Relaxed structures from a DFT study of P at the Σ9 (221)[1-10] symmetric tilt grain boundary in fcc Ir

They can include metastable forms and reference structures, such as a clean host or a free molecule. Learned potentials proposed many of the starting structures, and made any amorphous part.

A periodic cell (Ir151P), relaxed in r2SCAN with the first 24 atoms held:
152
Lattice="5.4376 8.1564 0 -5.4376 8.1564 0 0 0 24.9579" pbc="T T T"
Ir -3.399 6.175 0.545
Ir -0.68 6.175 0.545
Ir 2.039 6.175 0.545
Ir -0.68 14.331 0.545
Ir -4.758 8.354 1.165
Ir -2.039 8.355 1.165
Ir 0.68 8.355 1.165
Ir 3.399 8.355 1.165
Ir -0.68 2.534 1.722
Ir -3.399 10.689 1.722
Ir -0.68 10.69 1.722
Ir 2.039 10.69 1.722
Ir -2.039 6.612 23.236
Ir 0.68 6.612 23.236
Ir 3.399 6.612 23.236
Ir 0.68 14.768 23.236
Ir -0.68 4.277 23.792
Ir 2.039 4.277 23.792
Ir -0.68 12.433 23.792
Ir 2.039 12.433 23.792
Ir 0.68 2.096 24.413
Ir -2.039 10.253 24.413
Ir 0.68 10.253 24.413
Ir 3.399 10.253 24.413
Ir -2.039 4.748 2.399
Ir 0.679 4.75 2.393
Ir -2.039 12.909 2.399
Ir 0.681 12.906 2.393
Ir -3.407 7.008 3.066
Ir -0.67 7.008 3.065
Ir 2.038 7.016 3.052
Ir -0.678 15.173 3.053
Ir 0.68 1.131 3.676
Ir -2.038 9.286 3.671
Ir 0.681 9.289 3.676
Ir 3.399 9.284 3.676
Ir -0.679 3.381 4.302
Ir 2.039 3.387 4.298
Ir -0.68 11.543 4.298
Ir 2.04 11.539 4.303
Ir -2.039 5.647 4.98
Ir 3.398 5.645 4.967
Ir 0.673 5.651 4.964
Ir 0.685 13.807 4.964
Ir -3.392 7.937 5.61
Ir -0.686 7.938 5.608
Ir 2.035 7.931 5.602
Ir 4.762 7.931 5.603
Ir 0.694 2.029 6.24
Ir -2.038 10.202 6.207
Ir 0.666 10.184 6.24
Ir 3.399 10.167 6.237
Ir -0.677 4.261 6.872
Ir 2.042 4.274 6.865
Ir -0.682 12.43 6.865
Ir 2.038 12.418 6.872
Ir -2.039 6.54 7.501
Ir 0.68 6.538 7.49
Ir 3.4 6.529 7.494
Ir 0.681 14.694 7.492
Ir 2.032 8.805 8.174
Ir 4.767 8.805 8.175
Ir -3.387 8.856 8.187
Ir -0.691 8.856 8.187
Ir 0.669 2.919 8.772
Ir 3.4 11.044 8.799
Ir 0.694 11.077 8.771
P -2.042 10.494 9.31
Ir -3.403 5.169 9.407
Ir -0.674 5.169 9.408
Ir 2.034 5.171 9.382
Ir -0.675 13.325 9.381
Ir -4.787 7.391 10.077
Ir -2.039 7.383 10.073
Ir 0.709 7.391 10.076
Ir 3.399 7.424 10.064
Ir -0.682 1.473 10.795
Ir 2.04 9.631 10.794
Ir -3.447 9.477 10.908
Ir -0.631 9.479 10.906
Ir -2.04 11.924 11.171
Ir -2.039 3.83 11.283
Ir 0.682 3.822 11.276
Ir 0.677 11.977 11.275
Ir -3.408 5.983 11.94
Ir -0.671 5.984 11.94
Ir 2.063 5.981 11.934
Ir -0.704 14.138 11.934
Ir 3.399 10.164 13.042
Ir 0.659 2.036 13.062
Ir -2.038 10.2 13.072
Ir 0.701 10.192 13.061
Ir -3.402 7.993 13.586
Ir -0.677 7.993 13.587
Ir 2.04 7.966 13.619
Ir 4.756 7.966 13.619
Ir -2.041 5.66 14.215
Ir 0.682 5.655 14.216
Ir 3.397 5.652 14.219
Ir 0.674 13.812 14.215
Ir -0.686 3.429 14.897
Ir 2.037 3.424 14.894
Ir -0.679 11.581 14.893
Ir 2.045 11.585 14.897
Ir 0.677 1.146 15.537
Ir -2.04 9.298 15.54
Ir 0.681 9.303 15.537
Ir 3.398 9.3 15.53
Ir -3.398 7.038 16.15
Ir -0.681 7.039 16.15
Ir 2.038 7.037 16.158
Ir -0.678 15.194 16.158
Ir -2.039 4.786 16.792
Ir 0.677 4.782 16.791
Ir -2.039 12.938 16.793
Ir 0.682 12.939 16.791
Ir -0.68 2.502 17.455
Ir -3.399 10.659 17.455
Ir -0.68 10.659 17.455
Ir 2.039 10.659 17.455
Ir -4.758 8.375 18.088
Ir -2.04 8.374 18.088
Ir 0.679 8.375 18.087
Ir 3.398 8.374 18.087
Ir -3.398 6.132 18.725
Ir -0.68 6.132 18.725
Ir 2.038 6.129 18.721
Ir -0.679 14.286 18.722
Ir -2.039 3.88 19.354
Ir 0.68 3.88 19.355
Ir -2.039 12.036 19.357
Ir 0.679 12.037 19.355
Ir -0.68 1.596 19.985
Ir -3.399 9.752 19.985
Ir -0.679 9.752 19.985
Ir 2.039 9.752 19.985
Ir -4.759 7.484 20.657
Ir -2.039 7.484 20.656
Ir 0.68 7.484 20.657
Ir 3.398 7.483 20.656
Ir -3.399 5.226 21.28
Ir -0.68 5.226 21.28
Ir 2.039 5.225 21.28
Ir -0.68 13.381 21.28
Ir 0.68 2.949 21.903
Ir -2.038 11.106 21.902
Ir 0.68 11.105 21.902
Ir 3.399 11.105 21.902
Ir -3.397 8.84 22.558
Ir -0.68 8.84 22.557
Ir 2.04 8.84 22.558
Ir 4.758 8.84 22.557

A periodic cell (Ir151P), relaxed in r2SCAN with the first 24 atoms held:
152
Lattice="5.4376 8.1564 0 -5.4376 8.1564 0 0 0 24.9579" pbc="T T T"
Ir -3.399 6.175 0.545
Ir -0.68 6.175 0.545
Ir 2.039 6.175 0.545
Ir -0.68 14.331 0.545
Ir -4.758 8.354 1.165
Ir -2.039 8.355 1.165
Ir 0.68 8.355 1.165
Ir 3.399 8.355 1.165
Ir -0.68 2.534 1.722
Ir -3.399 10.689 1.722
Ir -0.68 10.69 1.722
Ir 2.039 10.69 1.722
Ir -2.039 6.612 23.236
Ir 0.68 6.612 23.236
Ir 3.399 6.612 23.236
Ir 0.68 14.768 23.236
Ir -0.68 4.277 23.792
Ir 2.039 4.277 23.792
Ir -0.68 12.433 23.792
Ir 2.039 12.433 23.792
Ir 0.68 2.096 24.413
Ir -2.039 10.253 24.413
Ir 0.68 10.253 24.413
Ir 3.399 10.253 24.413
Ir -2.04 4.753 2.401
Ir 0.68 4.753 2.401
Ir -2.04 12.911 2.399
Ir 0.68 12.91 2.398
Ir -3.398 7.017 3.052
Ir -0.68 7.015 3.053
Ir 2.039 7.016 3.052
Ir -0.68 15.173 3.056
Ir 0.678 1.138 3.673
Ir -2.045 9.285 3.68
Ir 0.685 9.284 3.68
Ir 3.4 9.294 3.672
Ir -0.681 3.391 4.304
Ir 2.04 3.392 4.304
Ir -0.68 11.543 4.297
Ir 2.037 11.549 4.304
Ir -2.04 5.655 4.973
Ir 0.68 5.655 4.972
Ir 3.403 5.657 4.971
Ir 0.676 13.814 4.971
Ir -3.394 7.942 5.594
Ir -0.679 7.945 5.595
Ir 2.037 7.942 5.594
Ir 4.759 7.944 5.592
Ir 0.681 2.03 6.239
Ir -2.038 10.185 6.232
Ir 0.68 10.184 6.231
Ir 3.398 10.187 6.237
Ir -0.679 4.277 6.876
Ir 2.056 4.277 6.877
Ir -0.679 12.43 6.892
Ir 2.023 12.432 6.878
Ir -2.038 6.564 7.492
Ir 0.68 6.563 7.491
Ir 3.398 6.564 7.487
Ir 0.684 14.721 7.487
Ir -3.403 8.824 8.174
Ir -0.679 8.824 8.167
Ir 2.042 8.825 8.174
Ir 4.758 8.813 8.164
Ir 0.682 2.918 8.802
Ir -2.039 11.072 8.776
Ir 0.68 11.072 8.776
Ir 3.398 11.074 8.802
Ir -3.385 5.209 9.409
Ir -0.68 5.207 9.416
Ir 2.027 5.208 9.409
P -0.687 13.549 9.782
Ir -4.76 7.446 10.058
Ir 3.401 7.449 10.059
Ir -2.04 7.473 10.07
Ir 0.682 7.474 10.071
Ir -0.68 9.713 10.742
Ir -0.678 1.523 10.764
Ir -3.395 9.694 10.767
Ir 2.036 9.693 10.768
Ir -2.045 12.024 11.247
Ir 0.686 12.025 11.247
Ir -2.033 3.869 11.303
Ir 0.675 3.87 11.303
Ir -3.399 6.038 11.935
Ir -0.679 6.047 11.933
Ir 2.04 6.038 11.936
Ir -0.679 14.199 12.014
Ir 0.685 1.996 13.028
Ir -2.031 10.15 13.022
Ir 0.672 10.15 13.022
Ir 3.393 10.153 13.028
Ir -3.399 7.966 13.636
Ir -0.68 7.963 13.637
Ir 2.04 7.967 13.636
Ir 4.758 7.989 13.653
Ir -2.037 5.636 14.207
Ir 0.674 5.636 14.209
Ir 3.385 5.642 14.235
Ir 0.69 13.797 14.234
Ir -0.681 3.408 14.886
Ir 2.039 3.409 14.882
Ir -0.681 11.564 14.88
Ir 2.037 11.566 14.882
Ir 0.681 1.145 15.538
Ir -2.04 9.299 15.534
Ir 0.678 9.298 15.534
Ir 3.395 9.302 15.538
Ir -3.397 7.028 16.16
Ir -0.68 7.026 16.159
Ir 2.038 7.029 16.16
Ir -0.679 15.185 16.163
Ir -2.039 4.767 16.786
Ir 0.68 4.767 16.787
Ir -2.039 12.923 16.789
Ir 0.679 12.923 16.789
Ir -0.68 2.498 17.457
Ir -3.397 10.655 17.457
Ir -0.68 10.654 17.455
Ir 2.038 10.655 17.456
Ir -4.757 8.37 18.086
Ir -2.039 8.37 18.084
Ir 0.678 8.371 18.084
Ir 3.397 8.371 18.085
Ir -3.398 6.124 18.721
Ir -0.68 6.122 18.718
Ir 2.039 6.124 18.721
Ir -0.68 14.28 18.722
Ir -2.039 3.877 19.356
Ir 0.68 3.877 19.356
Ir -2.039 12.033 19.359
Ir 0.679 12.033 19.359
Ir -0.68 1.592 19.984
Ir -3.398 9.748 19.984
Ir -0.68 9.749 19.985
Ir 2.038 9.748 19.984
Ir -4.759 7.48 20.655
Ir -2.04 7.479 20.654
Ir 0.679 7.479 20.654
Ir 3.398 7.479 20.655
Ir -3.399 5.222 21.28
Ir -0.68 5.223 21.28
Ir 2.038 5.222 21.28
Ir -0.68 13.379 21.281
Ir 0.68 2.946 21.903
Ir -2.039 11.103 21.904
Ir 0.681 11.103 21.904
Ir 3.399 11.103 21.903
Ir -3.397 8.837 22.555
Ir -0.679 8.838 22.556
Ir 2.04 8.838 22.555
Ir 4.758 8.837 22.556

A slab (Ir152P), relaxed in r2SCAN with the first 24 atoms held:
153
Lattice="5.4376 8.1564 0 -5.4376 8.1564 0 0 0 36.75" pbc="T T F"
Ir -2.041 6.624 16.655
Ir 0.678 6.623 16.655
Ir 3.397 6.624 16.655
Ir 0.678 14.78 16.655
Ir -0.682 4.281 17.218
Ir 2.037 4.28 17.218
Ir -0.681 12.437 17.218
Ir 2.037 12.437 17.218
Ir 0.678 2.099 17.826
Ir -2.041 10.255 17.826
Ir 0.678 10.255 17.826
Ir 3.397 10.255 17.826
Ir -3.401 6.177 18.92
Ir -0.682 6.177 18.92
Ir 2.037 6.177 18.92
Ir -0.681 14.333 18.92
Ir -4.76 8.358 19.527
Ir -2.041 8.359 19.527
Ir 0.678 8.359 19.527
Ir 3.397 8.359 19.527
Ir -0.682 2.546 20.09
Ir -3.401 10.701 20.09
Ir -0.681 10.702 20.09
Ir 2.037 10.702 20.09
P -3.4 9.054 4.974
Ir 0.633 1.951 6.453
Ir -1.993 10.105 6.452
Ir 0.682 10.106 6.511
Ir 3.394 10.105 6.512
Ir -3.402 7.886 6.961
Ir -0.635 7.907 7.089
Ir 2.036 7.92 7.088
Ir 4.707 7.906 7.089
Ir -2.045 5.719 7.701
Ir 0.68 5.695 7.706
Ir 3.39 5.695 7.707
Ir 0.676 13.876 7.701
Ir 2.037 3.416 8.217
Ir -0.69 3.453 8.228
Ir -0.676 11.61 8.229
Ir 2.036 11.601 8.213
Ir 0.685 1.134 8.949
Ir -2.048 9.291 8.949
Ir 0.674 9.305 8.963
Ir 3.401 9.304 8.964
Ir -3.4 7.02 9.6
Ir -0.683 7.009 9.603
Ir 2.037 7.004 9.609
Ir -0.679 15.165 9.602
Ir 0.68 4.737 10.198
Ir -2.046 4.753 10.204
Ir -2.04 12.893 10.198
Ir 0.686 12.909 10.204
Ir -3.401 10.638 10.85
Ir -0.683 2.488 10.855
Ir -0.68 10.644 10.855
Ir 2.038 10.649 10.86
Ir -4.764 8.373 11.48
Ir -2.04 8.373 11.48
Ir 0.676 8.376 11.478
Ir 3.395 8.375 11.478
Ir -3.401 6.118 12.149
Ir -0.683 6.123 12.146
Ir 2.037 6.121 12.147
Ir -0.682 14.28 12.146
Ir -2.037 3.877 12.763
Ir 0.681 3.878 12.76
Ir -2.042 12.034 12.761
Ir 0.674 12.034 12.763
Ir -0.682 1.597 13.402
Ir -3.401 9.751 13.397
Ir -0.681 9.753 13.402
Ir 2.037 9.752 13.401
Ir -4.762 7.479 14.07
Ir -2.041 7.48 14.069
Ir 0.676 7.478 14.071
Ir 3.396 7.478 14.072
Ir -3.402 5.225 14.691
Ir -0.681 5.224 14.697
Ir 2.036 5.224 14.694
Ir -0.685 13.381 14.697
Ir 0.678 2.955 15.317
Ir -2.041 11.111 15.317
Ir 0.678 11.112 15.318
Ir 3.397 11.113 15.318
Ir -3.401 8.848 15.959
Ir -0.681 8.848 15.962
Ir 2.037 8.846 15.96
Ir 4.755 8.848 15.962
Ir -2.041 4.769 20.785
Ir 0.678 4.768 20.786
Ir -2.041 12.925 20.786
Ir 0.678 12.925 20.786
Ir -3.4 7.034 21.428
Ir -0.681 7.034 21.428
Ir 2.038 7.035 21.428
Ir -0.681 15.19 21.428
Ir 0.677 1.147 22.05
Ir -2.041 9.303 22.05
Ir 0.677 9.303 22.05
Ir 3.396 9.303 22.05
Ir -0.682 3.4 22.676
Ir 2.037 3.4 22.677
Ir -0.682 11.556 22.676
Ir 2.037 11.556 22.676
Ir -2.04 5.675 23.346
Ir 0.678 5.675 23.346
Ir 3.397 5.675 23.345
Ir 0.678 13.832 23.346
Ir -3.399 7.962 23.983
Ir -0.68 7.962 23.983
Ir 2.039 7.962 23.983
Ir 4.758 7.962 23.983
Ir 0.678 2.046 24.602
Ir -2.041 10.203 24.602
Ir 0.678 10.203 24.602
Ir 3.397 10.203 24.601
Ir -0.683 4.299 25.27
Ir 2.036 4.299 25.27
Ir -0.683 12.456 25.27
Ir 2.036 12.456 25.27
Ir -2.04 6.569 25.886
Ir 0.679 6.569 25.886
Ir 3.398 6.569 25.886
Ir 0.679 14.726 25.886
Ir -3.397 8.821 26.549
Ir -0.678 8.821 26.549
Ir 2.04 8.821 26.549
Ir 4.759 8.821 26.549
Ir 0.679 2.929 27.144
Ir -2.039 11.086 27.144
Ir 0.679 11.086 27.144
Ir 3.398 11.086 27.144
Ir -3.398 5.224 27.784
Ir -0.679 5.224 27.784
Ir 2.039 5.224 27.784
Ir -0.679 13.38 27.784
Ir -4.76 7.517 28.538
Ir -2.041 7.517 28.538
Ir 0.678 7.517 28.538
Ir 3.397 7.517 28.538
Ir -0.683 1.631 29.048
Ir -3.402 9.787 29.048
Ir -0.683 9.787 29.048
Ir 2.036 9.787 29.048
Ir -2.041 3.848 29.663
Ir 0.678 3.848 29.663
Ir -2.041 12.004 29.663
Ir 0.678 12.004 29.663
Ir -3.399 6.023 30.245
Ir -0.68 6.023 30.245
Ir 2.038 6.023 30.245
Ir -0.68 14.179 30.245

A slab (Ir152P), relaxed in r2SCAN with the first 24 atoms held:
153
Lattice="5.4376 8.1564 0 -5.4376 8.1564 0 0 0 36.75" pbc="T T F"
Ir -2.041 6.624 16.655
Ir 0.678 6.623 16.655
Ir 3.397 6.624 16.655
Ir 0.678 14.78 16.655
Ir -0.682 4.281 17.218
Ir 2.037 4.28 17.218
Ir -0.681 12.437 17.218
Ir 2.037 12.437 17.218
Ir 0.678 2.099 17.826
Ir -2.041 10.255 17.826
Ir 0.678 10.255 17.826
Ir 3.397 10.255 17.826
Ir -3.401 6.177 18.92
Ir -0.682 6.177 18.92
Ir 2.037 6.177 18.92
Ir -0.681 14.333 18.92
Ir -4.76 8.358 19.527
Ir -2.041 8.359 19.527
Ir 0.678 8.359 19.527
Ir 3.397 8.359 19.527
Ir -0.682 2.546 20.09
Ir -3.401 10.701 20.09
Ir -0.681 10.702 20.09
Ir 2.037 10.702 20.09
P 2.029 4.087 6.138
Ir 0.67 2.02 6.484
Ir 0.681 10.114 6.503
Ir 3.395 10.114 6.504
Ir -2.033 10.175 6.486
Ir -0.68 7.933 7.077
Ir 4.755 7.932 7.078
Ir -3.401 7.969 7.072
Ir 2.037 7.951 7.061
Ir 0.676 5.676 7.605
Ir 3.396 5.68 7.606
Ir -2.049 5.726 7.692
Ir 0.683 13.882 7.692
Ir -0.728 3.442 8.233
Ir -0.635 11.599 8.235
Ir 2.037 11.612 8.202
Ir 2.038 3.408 8.339
Ir 0.672 1.144 8.959
Ir -2.033 9.301 8.959
Ir 0.683 9.29 8.958
Ir 3.394 9.288 8.958
Ir -3.399 7.022 9.593
Ir -0.671 7.003 9.588
Ir 2.037 6.987 9.579
Ir -0.691 15.161 9.588
Ir 0.677 4.742 10.203
Ir -2.041 4.757 10.2
Ir -2.037 12.897 10.203
Ir 0.682 12.914 10.201
Ir -0.689 2.488 10.861
Ir -3.401 10.628 10.906
Ir -0.673 10.644 10.86
Ir 2.038 10.646 10.86
Ir -4.763 8.376 11.483
Ir -2.04 8.376 11.484
Ir 0.68 8.372 11.469
Ir 3.392 8.371 11.469
Ir -3.4 6.131 12.147
Ir -0.682 6.125 12.14
Ir 2.038 6.123 12.141
Ir -0.68 14.281 12.142
Ir -2.041 3.885 12.763
Ir 0.677 3.881 12.763
Ir -2.038 12.037 12.763
Ir 0.68 12.042 12.762
Ir -0.686 1.594 13.399
Ir -3.4 9.737 13.416
Ir -0.675 9.75 13.398
Ir 2.038 9.752 13.399
Ir -4.762 7.479 14.075
Ir -2.04 7.479 14.074
Ir 0.679 7.476 14.067
Ir 3.395 7.476 14.067
Ir -3.401 5.226 14.696
Ir -0.683 5.226 14.696
Ir 2.036 5.224 14.693
Ir -0.682 13.382 14.696
Ir 0.679 2.955 15.315
Ir -2.041 11.112 15.315
Ir 0.679 11.113 15.317
Ir 3.396 11.113 15.317
Ir -3.4 8.846 15.967
Ir -0.678 8.846 15.963
Ir 2.037 8.847 15.958
Ir 4.753 8.846 15.962
Ir -2.041 4.768 20.785
Ir 0.678 4.769 20.786
Ir -2.041 12.925 20.785
Ir 0.678 12.925 20.786
Ir -3.4 7.034 21.428
Ir -0.681 7.034 21.428
Ir 2.038 7.034 21.428
Ir -0.681 15.191 21.428
Ir 0.677 1.147 22.05
Ir -2.041 9.303 22.049
Ir 0.677 9.303 22.05
Ir 3.396 9.303 22.05
Ir -0.682 3.399 22.676
Ir 2.037 3.4 22.676
Ir -0.682 11.556 22.676
Ir 2.037 11.556 22.676
Ir -2.04 5.675 23.345
Ir 0.679 5.675 23.345
Ir 3.397 5.675 23.345
Ir 0.679 13.831 23.345
Ir -3.399 7.962 23.983
Ir -0.68 7.962 23.982
Ir 2.039 7.962 23.983
Ir 4.758 7.961 23.982
Ir 0.679 2.046 24.601
Ir -2.04 10.202 24.601
Ir 0.678 10.202 24.601
Ir 3.397 10.202 24.601
Ir -0.682 4.299 25.269
Ir 2.037 4.299 25.27
Ir -0.682 12.455 25.27
Ir 2.037 12.455 25.269
Ir -2.04 6.569 25.885
Ir 0.679 6.569 25.885
Ir 3.398 6.569 25.885
Ir 0.679 14.725 25.885
Ir -3.397 8.82 26.548
Ir -0.678 8.82 26.548
Ir 2.041 8.82 26.548
Ir 4.76 8.82 26.548
Ir 0.68 2.929 27.143
Ir -2.039 11.085 27.143
Ir 0.68 11.085 27.143
Ir 3.399 11.085 27.143
Ir -3.398 5.223 27.783
Ir -0.679 5.223 27.783
Ir 2.04 5.223 27.783
Ir -0.679 13.38 27.783
Ir -4.759 7.516 28.538
Ir -2.04 7.516 28.537
Ir 0.679 7.516 28.537
Ir 3.397 7.516 28.537
Ir -0.683 1.63 29.047
Ir -3.401 9.787 29.047
Ir -0.683 9.787 29.047
Ir 2.036 9.787 29.047
Ir -2.041 3.847 29.662
Ir 0.678 3.847 29.662
Ir -2.041 12.003 29.662
Ir 0.678 12.003 29.662
Ir -3.399 6.022 30.244
Ir -0.68 6.022 30.244
Ir 2.039 6.022 30.244
Ir -0.68 14.179 30.244

A slab (Ir152P), relaxed in r2SCAN with the first 24 atoms held:
153
Lattice="5.4376 8.1564 0 -5.4376 8.1564 0 0 0 36.75" pbc="T T F"
Ir -2.041 6.624 16.655
Ir 0.678 6.623 16.655
Ir 3.397 6.624 16.655
Ir 0.678 14.78 16.655
Ir -0.682 4.281 17.218
Ir 2.037 4.28 17.218
Ir -0.681 12.437 17.218
Ir 2.037 12.437 17.218
Ir 0.678 2.099 17.826
Ir -2.041 10.255 17.826
Ir 0.678 10.255 17.826
Ir 3.397 10.255 17.826
Ir -3.401 6.177 18.92
Ir -0.682 6.177 18.92
Ir 2.037 6.177 18.92
Ir -0.681 14.333 18.92
Ir -4.76 8.358 19.527
Ir -2.041 8.359 19.527
Ir 0.678 8.359 19.527
Ir 3.397 8.359 19.527
Ir -0.682 2.546 20.09
Ir -3.401 10.701 20.09
Ir -0.681 10.702 20.09
Ir 2.037 10.702 20.09
P 2.036 5.966 5.834
Ir 0.685 1.956 6.505
Ir -2.049 10.114 6.506
Ir 0.674 10.115 6.501
Ir 3.401 10.116 6.5
Ir 2.036 7.953 6.962
Ir -3.401 7.93 7.085
Ir -0.71 7.947 7.086
Ir 4.782 7.947 7.086
Ir 0.626 5.661 7.621
Ir 3.446 5.66 7.618
Ir -2.048 5.706 7.703
Ir 0.681 13.863 7.703
Ir -0.691 3.431 8.216
Ir 2.036 3.408 8.249
Ir -0.674 11.587 8.218
Ir 2.036 11.59 8.217
Ir 0.67 1.139 8.972
Ir -2.031 9.294 8.972
Ir 0.683 9.291 8.969
Ir 3.391 9.292 8.968
Ir -3.4 7.006 9.599
Ir -0.67 7.013 9.599
Ir 2.038 7.01 9.597
Ir -0.692 15.169 9.599
Ir -2.035 4.746 10.203
Ir 0.688 4.748 10.191
Ir -2.049 12.905 10.189
Ir 0.675 12.903 10.204
Ir -0.68 2.494 10.866
Ir -3.4 10.642 10.86
Ir 2.037 10.646 10.862
Ir -0.683 10.651 10.866
Ir -4.759 8.377 11.484
Ir -2.045 8.377 11.485
Ir 0.675 8.376 11.473
Ir 3.397 8.375 11.473
Ir -3.4 6.125 12.146
Ir -0.681 6.124 12.142
Ir 2.038 6.119 12.14
Ir -0.681 14.281 12.143
Ir -2.04 3.884 12.764
Ir 0.676 3.88 12.763
Ir -2.038 12.036 12.763
Ir 0.678 12.041 12.765
Ir -0.686 1.594 13.403
Ir -3.401 9.747 13.397
Ir -0.677 9.75 13.402
Ir 2.038 9.751 13.402
Ir -4.762 7.478 14.071
Ir -2.04 7.478 14.071
Ir 0.678 7.478 14.069
Ir 3.395 7.477 14.069
Ir -3.401 5.226 14.697
Ir -0.681 5.226 14.697
Ir 2.036 5.224 14.692
Ir -0.684 13.383 14.697
Ir 0.678 2.955 15.314
Ir -2.041 11.112 15.314
Ir 0.678 11.112 15.318
Ir 3.397 11.112 15.318
Ir -3.401 8.846 15.961
Ir -0.682 8.846 15.962
Ir 2.037 8.846 15.962
Ir 4.755 8.846 15.962
Ir -2.041 4.768 20.785
Ir 0.678 4.769 20.786
Ir -2.041 12.925 20.785
Ir 0.678 12.925 20.785
Ir -3.4 7.034 21.428
Ir -0.681 7.034 21.428
Ir 2.038 7.034 21.428
Ir -0.681 15.191 21.428
Ir 0.677 1.147 22.05
Ir -2.042 9.303 22.05
Ir 0.677 9.303 22.05
Ir 3.396 9.303 22.05
Ir -0.682 3.4 22.676
Ir 2.037 3.4 22.676
Ir -0.682 11.556 22.676
Ir 2.037 11.556 22.676
Ir -2.04 5.675 23.345
Ir 0.679 5.675 23.345
Ir 3.397 5.675 23.345
Ir 0.678 13.831 23.345
Ir -3.399 7.962 23.983
Ir -0.68 7.962 23.983
Ir 2.039 7.962 23.982
Ir 4.758 7.962 23.983
Ir 0.678 2.046 24.601
Ir -2.04 10.202 24.601
Ir 0.678 10.203 24.601
Ir 3.397 10.203 24.601
Ir -0.682 4.299 25.27
Ir 2.037 4.299 25.27
Ir -0.682 12.455 25.27
Ir 2.036 12.455 25.27
Ir -2.04 6.569 25.886
Ir 0.679 6.569 25.885
Ir 3.398 6.569 25.885
Ir 0.679 14.725 25.885
Ir -3.397 8.821 26.549
Ir -0.678 8.821 26.549
Ir 2.041 8.821 26.549
Ir 4.76 8.821 26.549
Ir 0.68 2.929 27.143
Ir -2.039 11.086 27.143
Ir 0.68 11.086 27.143
Ir 3.398 11.085 27.143
Ir -3.398 5.224 27.784
Ir -0.679 5.223 27.784
Ir 2.04 5.224 27.784
Ir -0.679 13.38 27.784
Ir -4.759 7.517 28.538
Ir -2.04 7.517 28.538
Ir 0.678 7.517 28.538
Ir 3.397 7.517 28.538
Ir -0.683 1.63 29.047
Ir -3.401 9.787 29.047
Ir -0.683 9.787 29.047
Ir 2.036 9.787 29.047
Ir -2.041 3.847 29.662
Ir 0.678 3.847 29.662
Ir -2.041 12.004 29.662
Ir 0.678 12.004 29.662
Ir -3.399 6.022 30.244
Ir -0.68 6.022 30.244
Ir 2.039 6.022 30.244
Ir -0.68 14.179 30.244
